Relaxed surfaces of Ti8ON4 (P-4m2)

Miller indices refer to the conventional cell with roughly a = 4.2 Å, c = 8.6 Å. A slab's termination, or an adsorbate's site, needn't be the most stable one. Unless it was free, the lattice is the bulk crystal's, which may come from another functional.

A (100) slab with F added as an adsorbate (FN24O6Ti48), relaxed in r2SCAN with the first 40 atoms held:
79
Lattice="8.3803 0 0 0 8.52 0 0 0 25.1754" pbc="T T F"
O 0 0.025 6
O 4.19 0.025 6
N 2.095 2.193 5.966
N 6.285 2.193 5.966
N 0 4.351 5.975
N 4.19 4.351 5.975
Ti 0 2.191 6.167
Ti 4.19 2.191 6.167
Ti 2.095 4.167 6.206
Ti 6.285 4.167 6.206
Ti 0 6.414 6.219
Ti 4.19 6.414 6.219
Ti 2.095 0.212 6.265
Ti 6.285 0.212 6.265
Ti 2.095 2.182 8.181
Ti 6.285 2.182 8.181
N 2.095 4.26 8.211
N 6.285 4.26 8.211
Ti 0 4.389 8.201
Ti 4.19 4.389 8.201
Ti 2.095 6.344 8.182
Ti 6.285 6.344 8.182
N 0 6.42 8.225
N 4.19 6.42 8.225
Ti 0 8.469 8.189
Ti 4.19 8.469 8.189
O 0 0 10.29
O 4.19 0 10.29
Ti 2.095 0.104 10.29
Ti 6.285 0.104 10.29
Ti 0 2.126 10.29
N 2.095 2.128 10.29
Ti 4.19 2.126 10.29
N 6.285 2.128 10.29
Ti 2.095 4.123 10.29
Ti 6.285 4.123 10.29
N 0 4.26 10.29
N 4.19 4.26 10.29
Ti 0 6.394 10.29
Ti 4.19 6.394 10.29
Ti 2.092 2.182 12.391
Ti 6.3 2.19 12.383
N 2.098 4.254 12.379
N 6.29 4.254 12.374
Ti 0.006 4.384 12.387
Ti 4.191 4.383 12.389
Ti 2.095 6.33 12.375
Ti 6.285 6.33 12.358
N 4.19 6.38 12.371
N 8.379 6.384 12.367
Ti 4.192 8.395 12.367
Ti 8.379 8.4 12.378
N 6.297 2.115 14.439
N 0 4.256 14.445
Ti 8.377 6.385 14.447
O 4.192 8.518 14.407
Ti 6.293 0.05 14.539
Ti 2.092 0.052 14.512
Ti 0.009 2.105 14.525
N 2.106 2.108 14.472
Ti 4.202 2.115 14.5
Ti 2.101 4.141 14.481
N 4.193 4.245 14.453
Ti 6.289 4.162 14.483
Ti 4.218 6.368 14.455
O 8.374 8.5 14.456
Ti 6.256 2.17 16.449
Ti 0.007 4.392 16.425
Ti 2.115 6.229 16.436
Ti 4.222 8.332 16.414
Ti 1.989 2.133 16.536
Ti 4.203 4.359 16.452
Ti 6.304 6.25 16.529
Ti 0.15 8.417 16.525
N 2.094 4.179 16.678
N 6.302 4.194 16.707
N 0.022 6.386 16.662
N 4.203 6.354 16.691
F 1.002 1.037 17.92

A (100) slab with F added as an adsorbate (FN24O6Ti48), relaxed in r2SCAN with the first 40 atoms held:
79
Lattice="8.3803 0 0 0 8.52 0 0 0 25.1754" pbc="T T F"
O 0 0.025 6
O 4.19 0.025 6
N 2.095 2.193 5.966
N 6.285 2.193 5.966
N 0 4.351 5.975
N 4.19 4.351 5.975
Ti 0 2.191 6.167
Ti 4.19 2.191 6.167
Ti 2.095 4.167 6.206
Ti 6.285 4.167 6.206
Ti 0 6.414 6.219
Ti 4.19 6.414 6.219
Ti 2.095 0.212 6.265
Ti 6.285 0.212 6.265
Ti 2.095 2.182 8.181
Ti 6.285 2.182 8.181
N 2.095 4.26 8.211
N 6.285 4.26 8.211
Ti 0 4.389 8.201
Ti 4.19 4.389 8.201
Ti 2.095 6.344 8.182
Ti 6.285 6.344 8.182
N 0 6.42 8.225
N 4.19 6.42 8.225
Ti 0 8.469 8.189
Ti 4.19 8.469 8.189
O 0 0 10.29
O 4.19 0 10.29
Ti 2.095 0.104 10.29
Ti 6.285 0.104 10.29
Ti 0 2.126 10.29
N 2.095 2.128 10.29
Ti 4.19 2.126 10.29
N 6.285 2.128 10.29
Ti 2.095 4.123 10.29
Ti 6.285 4.123 10.29
N 0 4.26 10.29
N 4.19 4.26 10.29
Ti 0 6.394 10.29
Ti 4.19 6.394 10.29
Ti 2.118 2.188 12.39
Ti 6.262 2.188 12.39
N 2.099 4.255 12.379
N 6.281 4.255 12.379
Ti 0 4.384 12.381
Ti 4.19 4.385 12.399
Ti 2.101 6.329 12.366
Ti 6.28 6.329 12.366
N 0 6.382 12.36
N 4.19 6.385 12.379
Ti 0 8.388 12.358
Ti 4.19 8.405 12.384
O 4.19 0 14.446
Ti 0 2.113 14.442
N 0 4.266 14.425
Ti 0 6.384 14.435
O 0 8.5 14.408
Ti 2.083 0.059 14.524
Ti 6.297 0.059 14.524
N 2.094 2.12 14.475
N 6.287 2.12 14.475
Ti 2.102 4.154 14.488
N 4.19 4.241 14.484
Ti 6.278 4.154 14.488
Ti 4.19 6.375 14.47
Ti 4.19 2.107 14.551
Ti 0 4.416 16.402
Ti 1.882 2.15 16.505
Ti 6.498 2.15 16.505
Ti 4.19 4.36 16.48
Ti 2.087 6.249 16.499
Ti 6.293 6.249 16.499
Ti 4.19 8.343 16.463
Ti 0 8.398 16.471
N 2.065 4.19 16.695
N 6.315 4.19 16.695
N 0 6.392 16.662
N 4.19 6.354 16.699
F 0 1.362 17.783
